Relaxed structures: Cmcm NaAlF4(010) on P-3m1 MgI2(0001)

4 cells of NaAlF4(010) on 5 of MgI2(0001), with [100] along [1-100]; the film is strained by −0.2% and −0.4% in the plane and +0.3% along its normal. The learned potential PET-MAD placed the film on the substrate, for up to three pairs of terminations. DFT then relaxed up to 6 Å on each side of the interface, with the rest of the substrate held and the rest of the film rigid, and the same atoms of each slab alone.

The interface (24 Al, 96 F, 30 I, 15 Mg and 24 Na atoms), relaxed in r2SCAN+rVV10:
189
Lattice="0 7.1972 0 -10.3883 -3.5986 0 0 0 53.76" pbc="T T F"
I -8.313 -2.403 6.947
I -6.236 1.196 6.947
I -2.08 1.196 6.947
I -4.158 4.794 6.947
I -0.003 4.794 6.947
Mg -8.316 -0.006 8.601
Mg -4.16 -0.006 8.601
Mg -6.238 3.593 8.601
Mg -2.083 3.593 8.601
Mg -0.005 7.192 8.601
I -6.238 -1.204 10.262
I -8.316 2.395 10.262
I -4.16 2.395 10.262
I -0.005 2.395 10.262
I -2.083 5.993 10.262
I -8.311 -2.399 13.782
I -6.233 1.199 13.782
I -2.078 1.199 13.782
I -4.155 4.798 13.782
I 0 4.798 13.782
Mg -8.311 0 15.448
Mg -4.155 0 15.448
Mg 0 0 15.448
Mg -6.233 3.599 15.448
Mg -2.078 3.599 15.448
I -6.233 -1.2 17.113
I -8.311 2.399 17.113
I -4.155 2.399 17.113
I 0 2.399 17.113
I -2.078 5.998 17.113
I -8.292 -2.387 20.608
I -10.371 1.216 20.599
I -6.208 1.212 20.612
I -2.058 1.219 20.615
I -4.132 4.816 20.6
Mg -8.29 0.018 22.261
Mg -4.121 -0.004 22.285
Mg -10.382 3.598 22.278
Mg -6.207 3.625 22.264
Mg -2.057 3.641 22.279
I -10.366 -1.189 23.913
I -6.224 -1.195 23.938
I -8.277 2.404 23.923
I -4.133 2.412 23.915
I -2.052 6.003 23.966
Na -4.636 -1.219 26.889
Na -9.54 2.38 26.946
F -8.354 -2.87 26.982
F -8.352 0.434 26.981
F -0.628 0.447 26.983
F -3.168 0.457 26.993
F -5.828 0.72 26.972
F -5.83 4.041 26.971
F -3.168 4.304 26.994
F -0.627 4.314 26.986
Na -9.827 -1.218 27.104
Na -4.361 2.381 27.139
F -1.887 2.381 28.078
Al -1.893 0.548 28.187
Al -7.086 0.579 28.179
Al -7.087 4.181 28.179
Al -1.893 4.214 28.188
F -6.847 -1.219 28.275
F -7.323 2.38 28.265
F -1.896 5.98 28.505
F -8.374 0.469 29.489
F -5.79 0.702 29.482
F -3.191 0.698 29.484
F -0.585 0.69 29.477
F -5.79 4.061 29.481
F -3.19 4.064 29.485
F -0.586 4.071 29.477
F -8.372 4.292 29.492
F -4.492 -1.218 30.605
F -9.68 2.38 30.608
Al -9.681 -3.005 30.758
F -9.684 -1.218 30.781
Al -9.681 0.568 30.758
Al -4.49 0.594 30.758
F -4.489 2.38 30.787
Al -4.49 4.166 30.758
F -8.442 0.581 32.022
F -5.733 0.581 32.02
F -3.247 0.581 32.022
F -0.539 0.581 32.02
F -8.442 4.179 32.022
F -5.733 4.179 32.02
F -3.247 4.179 32.022
F -0.539 4.179 32.02
Na -7.087 -1.218 32.382
Na -7.087 2.38 32.382
Na -1.892 2.38 32.382
Na -1.892 5.979 32.382
Na -9.684 -3.019 33.99
Na -9.684 0.58 33.99
Na -4.49 0.58 33.99
Na -4.49 4.179 33.99
F -8.331 -1.218 34.355
F -5.845 -1.221 34.352
F -8.331 2.38 34.355
F -5.845 2.377 34.352
F -3.137 2.38 34.355
F -0.65 2.377 34.352
F -3.137 5.979 34.355
F -0.65 5.976 34.352
Al -7.087 -1.219 35.619
Al -7.087 2.379 35.619
Al -1.892 2.379 35.619
Al -1.892 5.978 35.619
F -7.087 0.581 35.68
F -1.893 0.581 35.68
F -7.087 4.179 35.68
F -1.893 4.179 35.68
F -8.383 -1.221 36.891
F -5.786 -1.219 36.887
F -8.383 2.377 36.891
F -5.786 2.379 36.887
F -3.188 2.377 36.891
F -0.592 2.379 36.887
F -3.188 5.976 36.891
F -0.592 5.978 36.887
F -9.684 -3.017 38.097
F -9.684 0.581 38.097
F -4.49 0.581 38.097
F -4.49 4.18 38.097
Al -9.683 -1.218 38.158
Al -4.489 -1.218 38.158
Al -9.683 2.38 38.158
Al -4.489 2.38 38.158
F -8.442 -1.218 39.425
F -5.733 -1.218 39.423
F -8.442 2.38 39.425
F -5.733 2.38 39.423
F -3.247 2.38 39.425
F -0.539 2.38 39.423
F -3.247 5.979 39.425
F -0.539 5.979 39.423
Na -7.087 0.581 39.786
Na -1.892 0.581 39.786
Na -7.087 4.179 39.786
Na -1.892 4.179 39.786
Na -9.684 -1.219 41.394
Na -4.49 -1.219 41.394
Na -9.684 2.379 41.394
Na -4.49 2.379 41.394
F -8.331 0.581 41.758
F -5.845 0.578 41.755
F -3.137 0.581 41.758
F -0.65 0.578 41.755
F -8.331 4.18 41.758
F -5.845 4.177 41.755
F -3.137 4.18 41.758
F -0.65 4.177 41.755
Al -7.087 0.579 43.019
Al -1.893 0.579 43.019
Al -7.087 4.178 43.019
Al -1.893 4.178 43.019
F -7.091 -1.219 43.081
F -7.091 2.379 43.081
F -1.897 2.379 43.081
F -1.897 5.978 43.081
F -8.382 0.576 44.299
F -5.784 0.581 44.289
F -3.188 0.576 44.299
F -0.59 0.581 44.289
F -8.382 4.175 44.299
F -5.784 4.18 44.289
F -3.188 4.175 44.299
F -0.59 4.18 44.289
F -9.683 -1.221 45.503
F -4.489 -1.22 45.503
F -9.683 2.378 45.503
F -4.489 2.378 45.503
Al -9.683 -3.02 45.596
Al -9.683 0.578 45.596
Al -4.489 0.578 45.596
Al -4.489 4.177 45.596
Na -7.087 -1.221 46.82
F -8.417 0.578 46.81
F -5.758 0.578 46.807
F -3.223 0.578 46.81
F -0.564 0.578 46.807
Na -7.087 2.378 46.82
Na -1.892 2.378 46.82
F -8.417 4.177 46.81
F -5.758 4.177 46.807
F -3.223 4.177 46.81
F -0.564 4.177 46.807
Na -1.892 5.977 46.82

The strained slab of Cmcm NaAlF4(010) alone (24 Al, 96 F and 24 Na atoms), relaxed in r2SCAN+rVV10:
144
Lattice="0 7.1972 0 -10.3883 -3.5986 0 0 0 33.6" pbc="T T F"
Na -9.794 -1.218 6.917
Na -4.598 -1.218 6.854
F -8.354 0.469 6.902
F -3.166 0.492 6.907
F -0.624 0.486 6.9
F -5.824 0.686 6.894
Na -9.572 2.381 6.861
Na -4.39 2.38 6.929
F -5.824 4.073 6.894
F -8.355 4.29 6.902
F -3.166 4.266 6.907
F -0.624 4.274 6.899
Al -7.086 0.58 8.107
Al -1.891 0.558 8.109
F -1.887 2.38 8.052
Al -7.086 4.18 8.107
Al -1.891 4.201 8.109
F -6.898 -1.218 8.2
F -7.275 2.38 8.192
F -1.896 5.978 8.359
F -8.373 0.493 9.416
F -5.79 0.676 9.408
F -3.187 0.662 9.411
F -0.588 0.658 9.402
F -5.789 4.085 9.406
F -3.187 4.098 9.412
F -0.589 4.105 9.404
F -8.373 4.27 9.415
F -4.496 -1.218 10.549
F -9.677 2.381 10.553
Al -9.681 -3.007 10.682
F -9.689 -1.217 10.684
Al -9.681 0.572 10.682
Al -4.488 0.592 10.682
F -4.485 2.381 10.689
Al -4.489 4.169 10.682
F -8.441 0.581 11.947
F -5.732 0.581 11.945
F -3.247 0.581 11.947
F -0.538 0.581 11.945
F -8.441 4.18 11.947
F -5.732 4.18 11.945
F -3.247 4.18 11.947
F -0.538 4.18 11.945
Na -7.086 -1.218 12.307
Na -7.086 2.381 12.307
Na -1.892 2.381 12.307
Na -1.892 5.979 12.307
Na -9.684 -3.018 13.916
Na -9.684 0.58 13.916
Na -4.49 0.58 13.916
Na -4.49 4.179 13.916
F -8.331 -1.218 14.28
F -5.844 -1.221 14.277
F -8.331 2.381 14.28
F -5.844 2.378 14.277
F -3.136 2.381 14.28
F -0.65 2.378 14.277
F -3.136 5.979 14.28
F -0.65 5.976 14.277
Al -7.086 -1.219 15.544
Al -7.086 2.38 15.544
Al -1.892 2.38 15.544
Al -1.892 5.978 15.544
F -7.087 0.581 15.605
F -1.893 0.581 15.605
F -7.087 4.18 15.605
F -1.893 4.18 15.605
F -8.382 -1.221 16.817
F -5.786 -1.219 16.812
F -8.382 2.378 16.817
F -5.786 2.38 16.812
F -3.188 2.378 16.817
F -0.591 2.38 16.812
F -3.188 5.976 16.817
F -0.591 5.978 16.812
F -9.684 -3.017 18.022
F -9.684 0.582 18.022
F -4.49 0.582 18.022
F -4.49 4.18 18.022
Al -9.683 -1.218 18.083
Al -4.489 -1.218 18.083
Al -9.683 2.381 18.083
Al -4.489 2.381 18.083
F -5.732 -1.218 19.348
F -5.732 2.38 19.348
F -0.538 2.38 19.348
F -0.538 5.979 19.348
F -8.441 -1.218 19.35
F -8.441 2.381 19.35
F -3.247 2.381 19.35
F -3.247 5.979 19.35
Na -7.086 0.581 19.711
Na -1.892 0.581 19.711
Na -7.086 4.18 19.711
Na -1.892 4.18 19.711
Na -9.684 -1.219 21.319
Na -4.49 -1.219 21.319
Na -9.684 2.38 21.319
Na -4.49 2.38 21.319
F -8.331 0.581 21.683
F -5.844 0.579 21.68
F -3.136 0.581 21.683
F -0.65 0.579 21.68
F -8.331 4.18 21.683
F -5.844 4.177 21.68
F -3.136 4.18 21.683
F -0.65 4.177 21.68
Al -7.086 0.58 22.944
Al -1.892 0.58 22.944
Al -7.086 4.178 22.944
Al -1.892 4.178 22.944
F -7.09 -1.219 23.006
F -7.09 2.38 23.006
F -1.896 2.38 23.006
F -1.896 5.978 23.006
F -8.381 0.576 24.224
F -5.783 0.582 24.215
F -3.187 0.576 24.224
F -0.589 0.582 24.215
F -8.381 4.175 24.224
F -5.783 4.181 24.215
F -3.187 4.175 24.224
F -0.589 4.18 24.215
F -9.683 -1.22 25.428
F -4.488 -1.22 25.428
F -9.683 2.378 25.428
F -4.488 2.378 25.428
Al -9.682 -3.02 25.521
Al -9.682 0.579 25.521
Al -4.488 0.579 25.521
Al -4.488 4.177 25.521
Na -7.086 -1.22 26.745
F -8.416 0.578 26.736
F -5.757 0.578 26.732
F -3.222 0.578 26.736
F -0.563 0.578 26.732
Na -7.086 2.378 26.745
Na -1.892 2.378 26.745
F -8.416 4.177 26.736
F -5.757 4.177 26.732
F -3.222 4.177 26.736
F -0.563 4.177 26.732
Na -1.892 5.977 26.745
